Relaxed crystal structures

Ge2Ta2O7 (Cmc21), relaxed in r2SCAN+rVV10:
{"group": "Cmc2_1", "cell": {"a": 3.903, "b": 25.94, "c": 5.641}, "sites": [["Ge", "4a", 0, 0.0672, 0], ["Ge", "4a", 0, 0.2099, 0.3633], ["Ta", "4a", 0, 0.3367, 0.4108], ["Ta", "4a", 0, 0.4447, 0.9384], ["O", "4a", 0, 0.058, 0.3544], ["O", "4a", 0, 0.1499, 0.9414], ["O", "4a", 0, 0.2753, 0.2276], ["O", "4a", 0, 0.2987, 0.6971], ["O", "4a", 0, 0.3851, 0.1243], ["O", "4a", 0, 0.4062, 0.6042], ["O", "4a", 0, 0.4937, 0.1751]]}

Sn2Ta2O7 (C2/c), relaxed in r2SCAN+rVV10:
{"group": "C2/c", "cell": {"a": 22.943, "b": 4.879, "c": 5.488, "beta": 101.79}, "sites": [["Sn", "8f", 0.4421, 0.733, 0.4211], ["Ta", "8f", 0.3116, 0.2576, 0.3833], ["O", "8f", 0.3861, 0.4186, 0.5111], ["O", "8f", 0.3311, 0.0462, 0.1273], ["O", "8f", 0.2259, 0.0665, 0.3303], ["O", "4e", 0, -0.0276, 0.25]]}

Pb2Ta2O7 (C2/c), relaxed in r2SCAN+rVV10:
{"group": "C2/c", "cell": {"a": 23.359, "b": 4.891, "c": 5.578, "beta": 101.69}, "sites": [["Pb", "8f", 0.4395, 0.744, 0.4175], ["Ta", "8f", 0.3098, 0.2554, 0.3783], ["O", "8f", 0.3829, 0.4074, 0.5033], ["O", "8f", 0.3297, 0.0443, 0.1276], ["O", "8f", 0.2263, 0.0624, 0.3344], ["O", "4e", 0, -0.0325, 0.25]]}

Sn2Nb2O7 (C2/c), relaxed in r2SCAN+rVV10:
{"group": "C2/c", "cell": {"a": 22.897, "b": 4.9, "c": 5.5, "beta": 102.03}, "sites": [["Sn", "8f", 0.4417, 0.7314, 0.4196], ["Nb", "8f", 0.3116, 0.261, 0.3733], ["O", "8f", 0.386, 0.4185, 0.5166], ["O", "8f", 0.3315, 0.0449, 0.1299], ["O", "8f", 0.2262, 0.0662, 0.3292], ["O", "4e", 0, -0.0259, 0.25]]}

Sn2Nb2O7 (P-1), relaxed in r2SCAN+rVV10:
{"group": "P-1", "cell": {"a": 11.43, "b": 4.96, "c": 5.593, "alpha": 90.4, "beta": 95.32, "gamma": 99.08}, "sites": [["Nb", "2i", 0.1195, 0.0507, 0.3367], ["Nb", "2i", 0.1187, 0.5373, 0.8366], ["O", "2i", 0.2812, 0.225, 0.4336], ["O", "2i", 0.2645, 0.4592, 0.9485], ["O", "2i", 0.151, 0.8638, 0.0794], ["O", "2i", 0.1636, 0.7601, 0.5845], ["O", "2i", 0.9523, 0.7989, 0.3444], ["O", "2i", 0.9489, 0.661, 0.8363], ["Sn", "2i", 0.405, 0.4081, 0.1957], ["Sn", "2i", 0.3854, -0.0283, 0.6832], ["O", "2i", 0.4404, 0.7752, 0.385]]}

Sn2Nb2O7 (C2/c), relaxed in r2SCAN+rVV10:
{"group": "C2/c", "cell": {"a": 25.704, "b": 4.876, "c": 5.517, "beta": 118.29}, "sites": [["Sn", "8f", 0.4429, 0.7337, 0.9012], ["Nb", "8f", 0.3114, 0.2625, 0.4651], ["O", "8f", 0.3871, 0.4151, 0.6579], ["O", "8f", 0.3304, 0.0455, 0.2421], ["O", "8f", 0.2256, 0.0654, 0.2973], ["O", "4e", 0, -0.0273, 0.25]]}

Sn2Nb2O7 (P1), relaxed in r2SCAN+rVV10:
{"group": "P1", "cell": {"a": 17.256, "b": 4.894, "c": 5.569, "alpha": 89.98, "beta": 87.1, "gamma": 89.49}, "sites": [["Sn", "1a", 0.2505, 0.733, 0.164], ["Sn", "1a", 0.2506, 0.2674, 0.6664], ["Sn", "1a", 0.5693, 0.2424, 0.6552], ["Sn", "1a", 0.5762, 0.7634, 0.1559], ["Sn", "1a", 0.7507, 0.793, 0.4349], ["Sn", "1a", 0.7452, 0.2662, 0.0044], ["Nb", "1a", 0.0767, 0.2614, 0.2585], ["Nb", "1a", 0.0758, 0.7424, 0.7531], ["Nb", "1a", 0.912, 0.2531, 0.6282], ["Nb", "1a", 0.9206, 0.7719, 0.1258], ["Nb", "1a", 0.4145, 0.2549, 0.0427], ["Nb", "1a", 0.413, 0.7427, 0.5379], ["O", "1a", 0.1695, 0.4273, 0.2995], ["O", "1a", 0.1691, 0.5781, 0.8009], ["O", "1a", 0.8106, 0.1042, 0.6125], ["O", "1a", 0.8178, 0.937, 0.1176], ["O", "1a", 0.0968, 0.0445, -0.0106], ["O", "1a", 0.0993, 0.9643, 0.4888], ["O", "1a", 0.884, 0.4657, 0.8915], ["O", "1a", 0.8845, 0.5555, 0.3856], ["O", "1a", 0.9609, 0.0704, 0.303], ["O", "1a", 0.9588, 0.9466, 0.7983], ["O", "1a", 0.0223, 0.4471, 0.5819], ["O", "1a", 0.0233, 0.5679, 0.0815], ["O", "1a", 0.3149, 0.4194, 0.9697], ["O", "1a", 0.3136, 0.5812, 0.4735], ["O", "1a", 0.3828, 0.0346, 0.2968], ["O", "1a", 0.3833, 0.9602, 0.7944], ["O", "1a", 0.46, 0.4406, 0.7046], ["O", "1a", 0.4555, 0.5498, 0.2105], ["O", "1a", 0.5219, 0.0833, 0.9836], ["O", "1a", 0.5229, 0.9072, 0.4823], ["O", "1a", 0.6724, 0.0441, 0.2451]]}

Sn2Nb2O7 (Iba2), relaxed in r2SCAN:
{"group": "Iba2", "cell": {"a": 21.099, "b": 5.684, "c": 5.295}, "sites": [["Sn", "8c", 0.0617, 0.2082, 0.72], ["Nb", "8c", 0.1887, 0.3135, 0.2721], ["O", "8c", 0.1269, 0.0966, 0.3602], ["O", "8c", 0.1491, 0.4202, -0.0262], ["O", "8c", 0.2549, 0.1431, 0.1038], ["O", "4a", 0, 0, 0.4792]]}

Sn2Ta2O7 (P1), relaxed in r2SCAN+rVV10:
{"group": "P1", "cell": {"a": 17.547, "b": 4.857, "c": 5.558, "alpha": 90.16, "beta": 96.1, "gamma": 89.5}, "sites": [["Sn", "1a", 0.2624, 0.745, 0.4653], ["Sn", "1a", 0.2607, 0.2785, 0.9644], ["Sn", "1a", 0.582, 0.2547, 0.4152], ["Sn", "1a", 0.5899, 0.7728, 0.9179], ["Sn", "1a", 0.763, 0.8024, 0.2815], ["Sn", "1a", 0.7564, 0.2811, 0.8488], ["Ta", "1a", 0.0857, 0.2766, 0.2742], ["Ta", "1a", 0.0858, 0.7592, 0.7688], ["Ta", "1a", 0.9226, 0.2694, 0.5389], ["Ta", "1a", 0.9301, 0.7826, 0.0397], ["Ta", "1a", 0.4276, 0.261, 0.7008], ["Ta", "1a", 0.4275, 0.7515, 0.1952], ["O", "1a", 0.18, 0.4373, 0.3169], ["O", "1a", 0.1799, 0.5935, 0.8177], ["O", "1a", 0.823, 0.1149, 0.4872], ["O", "1a", 0.8296, 0.9528, -0.0028], ["O", "1a", 0.1051, 0.0581, 0.0064], ["O", "1a", 0.1074, 0.9784, 0.5071], ["O", "1a", 0.8954, 0.4825, 0.8001], ["O", "1a", 0.8954, 0.5681, 0.2951], ["O", "1a", 0.971, 0.0828, 0.2518], ["O", "1a", 0.9692, 0.9632, 0.7463], ["O", "1a", 0.0322, 0.4624, 0.557], ["O", "1a", 0.0333, 0.5808, 0.0579], ["O", "1a", 0.3259, 0.4242, 0.6615], ["O", "1a", 0.3264, 0.5899, 0.1642], ["O", "1a", 0.3982, 0.0448, 0.9586], ["O", "1a", 0.3991, 0.9659, 0.459], ["O", "1a", 0.473, 0.4529, 0.4161], ["O", "1a", 0.4689, 0.5518, 0.9196], ["O", "1a", 0.5362, 0.0932, 0.7217], ["O", "1a", 0.5372, 0.9151, 0.2208], ["O", "1a", 0.6856, 0.0536, 0.0526]]}

Sn2Nb2O7 (P21), relaxed in r2SCAN+rVV10:
{"group": "P2_1", "cell": {"a": 3.983, "b": 5.785, "c": 13.339, "beta": 98.02}, "sites": [["Sn", "2a", 0.0821, 0.03, 0.12], ["Sn", "2a", 0.2912, 0.4798, 0.4197], ["Nb", "2a", 0.3103, 0.4811, 0.674], ["Nb", "2a", 0.4383, 0.9887, 0.883], ["O", "2a", 0.0555, 0.4129, 0.1123], ["O", "2a", 0.1508, 0.9794, 0.3033], ["O", "2a", 0.3148, 0.2732, 0.5619], ["O", "2a", 0.2973, 0.7346, 0.5888], ["O", "2a", 0.3954, 0.1841, 0.7751], ["O", "2a", 0.4112, 0.6651, 0.8072], ["O", "2a", 0.4883, 0.1892, 0.9916]]}

Pb2Ta2O7 (Cmc21), relaxed in r2SCAN+rVV10:
{"group": "Cmc2_1", "cell": {"a": 3.969, "b": 26.667, "c": 5.78}, "sites": [["Pb", "4a", 0, 0.0564, 0], ["Pb", "4a", 0, 0.2098, 0.4868], ["Ta", "4a", 0, 0.3376, 0.4791], ["Ta", "4a", 0, 0.4432, 0.9802], ["O", "4a", 0, 0.0518, 0.4411], ["O", "4a", 0, 0.1519, 0.9718], ["O", "4a", 0, 0.2861, 0.2552], ["O", "4a", 0, 0.2916, 0.7193], ["O", "4a", 0, 0.393, 0.2012], ["O", "4a", 0, 0.4014, 0.6902], ["O", "4a", 0, 0.498, 0.2016]]}

Pb2Ta2O7 (P2/c), relaxed in r2SCAN:
{"group": "P2/c", "cell": {"a": 10.279, "b": 5.492, "c": 5.658, "beta": 97.34}, "sites": [["Pb", "2e", 0, 0.2434, 0.25], ["Pb", "2f", 0.5, 0.1979, 0.25], ["Ta", "4g", 0.2067, 0.2478, 0.7929], ["O", "2e", 0, 0.7036, 0.25], ["O", "4g", 0.162, 0.0013, 0.5383], ["O", "4g", 0.2208, 0.4962, 0.0536], ["O", "4g", 0.3806, 0.1345, 0.8491]]}

Sn2Nb2O7 (Pc), relaxed in r2SCAN:
{"group": "Pc", "cell": {"a": 10.175, "b": 5.476, "c": 5.732, "beta": 97.07}, "sites": [["Sn", "2a", 0.008, 0.2313, 0.345], ["Sn", "2a", 0.5186, 0.1806, 0.3024], ["Nb", "2a", 0.2208, 0.2484, 0.8299], ["Nb", "2a", 0.8002, 0.2522, 0.7452], ["O", "2a", -0.0023, 0.712, 0.2293], ["O", "2a", 0.1656, 0.0046, 0.5382], ["O", "2a", 0.8407, 0.0062, 0.4585], ["O", "2a", 0.2252, 0.5033, 0.0541], ["O", "2a", 0.7744, 0.503, 0.9552], ["O", "2a", 0.39, 0.1297, 0.8596], ["O", "2a", 0.6226, 0.1131, 0.6507]]}

Pb2Ta2O7 (R-3m), relaxed in r2SCAN:
{"group": "R-3m", "cell": {"a": 5.671, "c": 48.407}, "sites": [["Pb", "6c", 0, 0, 0.1167], ["Pb", "6c", 0, 0, 0.2689], ["Pb", "6c", 0, 0, 0.3443], ["Ta", "6c", 0, 0, 0.0451], ["Ta", "6c", 0, 0, 0.1892], ["Ta", "6c", 0, 0, 0.4297], ["O", "9d", 0.5, 0, 0.5], ["O", "18h", 0.1641, 0.8359, 0.0737], ["O", "18h", 0.1649, 0.8351, 0.2139], ["O", "18h", 0.1651, 0.8349, 0.6929]]}

Pb2Ta2O7 (C2), relaxed in r2SCAN:
{"group": "C2", "cell": {"a": 9.8, "b": 5.741, "c": 16.529, "beta": 101.69}, "sites": [["Pb", "4c", 0.1169, 0, 0.8524], ["Pb", "4c", 0.1566, 0.4614, 0.4627], ["Pb", "4c", 0.2319, 0.509, 0.6922], ["Ta", "4c", 0.0484, 0.0157, 0.6369], ["Ta", "4c", 0.0705, 0.522, 0.2109], ["Ta", "4c", 0.189, 0.0239, 0.0677], ["O", "2a", 0, 0.051, 0], ["O", "4c", 0.0079, 0.8031, 0.2777], ["O", "4c", 0.0097, 0.2982, 0.2798], ["O", "4c", 0.1083, 0.2835, 0.581], ["O", "4c", 0.1175, 0.7851, 0.5794], ["O", "4c", 0.1212, 0.5625, 0.8587], ["O", "4c", 0.1282, 0.8081, 0.1418], ["O", "4c", 0.1339, 0.3015, 0.1405], ["O", "4c", 0.1397, 0.0414, 0.4211], ["O", "4c", 0.2386, 0.0551, 0.7222], ["O", "4c", 0.249, 0.7977, 0.9994]]}

Pb2Ta2O7 (C2), relaxed in r2SCAN+rVV10:
{"group": "C2", "cell": {"a": 9.779, "b": 5.696, "c": 16.416, "beta": 101.64}, "sites": [["Pb", "4c", 0.1167, 0, 0.8514], ["Pb", "4c", 0.1557, 0.4798, 0.4629], ["Pb", "4c", 0.2314, 0.5099, 0.6922], ["Ta", "4c", 0.0464, 0.0152, 0.6347], ["Ta", "4c", 0.0709, 0.5191, 0.212], ["Ta", "4c", 0.1892, 0.0203, 0.0681], ["O", "2a", 0, 0.0432, 0], ["O", "4c", 0.0083, 0.7962, 0.2791], ["O", "4c", 0.0089, 0.2897, 0.2808], ["O", "4c", 0.1089, 0.2816, 0.5793], ["O", "4c", 0.1146, 0.7785, 0.5771], ["O", "4c", 0.1212, 0.5548, 0.8579], ["O", "4c", 0.1287, 0.8003, 0.1429], ["O", "4c", 0.1335, 0.2942, 0.141], ["O", "4c", 0.1417, 0.037, 0.4224], ["O", "4c", 0.2382, 0.0462, 0.7205], ["O", "4c", 0.2496, 0.7904, 0.9995]]}

Pb2Ta2O7 (Ima2), relaxed in r2SCAN+rVV10:
{"group": "Ima2", "cell": {"a": 10.541, "b": 7.866, "c": 7.471}, "sites": [["Pb", "4a", 0, 0, 0.04], ["Pb", "4b", 0.25, 0.7042, 0.2606], ["Ta", "4a", 0, 0.5, 0.0314], ["Ta", "4b", 0.25, 0.2426, 0.2767], ["O", "4b", 0.25, 0.1659, 0.0277], ["O", "8c", 0.4088, 0.7172, 0.0352], ["O", "8c", 0.3792, 0.4244, 0.2209], ["O", "8c", 0.3855, 0.4171, 0.8342]]}
